Relaxed crystal structures

BaGa4O7 (C2/c), relaxed in r2SCAN:
{"group": "C2/c", "cell": {"a": 13.663, "b": 9.41, "c": 5.786, "beta": 104.59}, "sites": [["Ba", "4e", 0, 0.1914, 0.25], ["Ga", "8f", 0.1211, 0.4362, 0.7788], ["Ga", "8f", 0.1736, 0.0871, 0.7945], ["O", "4e", 0, 0.4774, 0.25], ["O", "8f", 0.1221, 0.0367, 0.0458], ["O", "8f", 0.1274, 0.2585, 0.6693], ["O", "8f", 0.1861, 0.4401, 0.1078]]}

OsGa2 (Fddd), relaxed in r2SCAN:
{"group": "Fddd", "origin": 1, "cell": {"a": 8.256, "b": 4.718, "c": 8.706}, "sites": [["Os", "8a", 0, 0, 0], ["Ga", "16e", 0.3327, 0, 0]]}

Os2GaAl3 (C2), relaxed in r2SCAN:
{"group": "C2", "cell": {"a": 4.685, "b": 8.066, "c": 4.982, "beta": 117.79}, "sites": [["Os", "2a", 0, 0, 0], ["Os", "2b", 0, 0.7484, 0.5], ["Ga", "2a", 0, 0.3332, 0], ["Al", "2a", 0, 0.6693, 0], ["Al", "2b", 0, 0.0809, 0.5], ["Al", "2b", 0, 0.4196, 0.5]]}

ReGaSi (Fdd2), relaxed in r2SCAN:
{"group": "Fdd2", "cell": {"a": 4.627, "b": 8.702, "c": 8.105}, "sites": [["Re", "8a", 0, 0, 0], ["Ga", "8a", 0, 0, 0.3406], ["Si", "8a", 0, 0, 0.6722]]}

Os2GaAl3 (Amm2), relaxed in r2SCAN:
{"group": "Amm2", "cell": {"a": 4.482, "b": 4.483, "c": 8.267}, "sites": [["Os", "2a", 0, 0, 0], ["Os", "2b", 0.5, 0, 0.5045], ["Ga", "2a", 0, 0, 0.3353], ["Al", "2a", 0, 0, 0.6631], ["Al", "2b", 0.5, 0, 0.8409], ["Al", "2b", 0.5, 0, 0.1637]]}

Re2GaAlSi2 (P4mm), relaxed in r2SCAN:
{"group": "P4mm", "cell": {"a": 3.18, "c": 8.022}, "sites": [["Re", "1a", 0, 0, 0.23], ["Re", "1b", 0.5, 0.5, 0.7678], ["Ga", "1a", 0, 0, 0.5836], ["Al", "1b", 0.5, 0.5, 0.4105], ["Si", "1a", 0, 0, 0.9131], ["Si", "1b", 0.5, 0.5, 0.0833]]}

Re2GaAlSi2 (Pmma), relaxed in r2SCAN:
{"group": "Pmma", "cell": {"a": 4.503, "b": 4.494, "c": 8.029}, "sites": [["Re", "2e", 0.25, 0, 0.2294], ["Re", "2f", 0.25, 0.5, 0.7676], ["Ga", "2e", 0.25, 0, 0.5846], ["Al", "2f", 0.25, 0.5, 0.4106], ["Si", "2e", 0.25, 0, 0.9152], ["Si", "2f", 0.25, 0.5, 0.0853]]}

Re3MnGa2Al2Si4 (P4mm), relaxed in r2SCAN:
{"group": "P4mm", "cell": {"a": 4.453, "c": 7.994}, "sites": [["Re", "1a", 0, 0, 0], ["Re", "2c", 0.5, 0, 0.4614], ["Mn", "1b", 0.5, 0.5, 0.0053], ["Ga", "2c", 0.5, 0, 0.8211], ["Al", "1a", 0, 0, 0.6448], ["Al", "1b", 0.5, 0.5, 0.6425], ["Si", "1a", 0, 0, 0.3158], ["Si", "1b", 0.5, 0.5, 0.31], ["Si", "2c", 0.5, 0, 0.1435]]}

Re3TcGa2Al2Si4 (P4mm), relaxed in r2SCAN:
{"group": "P4mm", "cell": {"a": 4.489, "c": 8.033}, "sites": [["Re", "1a", 0, 0, 0], ["Re", "2c", 0.5, 0, 0.4617], ["Tc", "1b", 0.5, 0.5, 0], ["Ga", "2c", 0.5, 0, 0.8165], ["Al", "1a", 0, 0, 0.6428], ["Al", "1b", 0.5, 0.5, 0.6417], ["Si", "1a", 0, 0, 0.3154], ["Si", "1b", 0.5, 0.5, 0.3146], ["Si", "2c", 0.5, 0, 0.1449]]}

Re3TcGa2Al2Si4 (P4mm), relaxed in r2SCAN:
{"group": "P4mm", "cell": {"a": 3.174, "c": 16.065}, "sites": [["Re", "1a", 0, 0, 0.115], ["Re", "1a", 0, 0, 0.6152], ["Tc", "1b", 0.5, 0.5, 0.3844], ["Re", "1b", 0.5, 0.5, 0.8841], ["Ga", "1a", 0, 0, 0.2929], ["Ga", "1a", 0, 0, 0.7921], ["Al", "1b", 0.5, 0.5, 0.2054], ["Al", "1b", 0.5, 0.5, 0.7054], ["Si", "1a", 0, 0, 0.4567], ["Si", "1a", 0, 0, 0.9567], ["Si", "1b", 0.5, 0.5, 0.0418], ["Si", "1b", 0.5, 0.5, 0.5417]]}
